Relaxed crystal structures

MgTi (Cmme), relaxed in r2SCAN:
{"group": "Cmme", "cell": {"a": 4.03, "b": 4.128, "c": 9.349}, "sites": [["Mg", "4g", 0, 0.25, 0.1343], ["Ti", "4g", 0, 0.25, 0.6036]]}
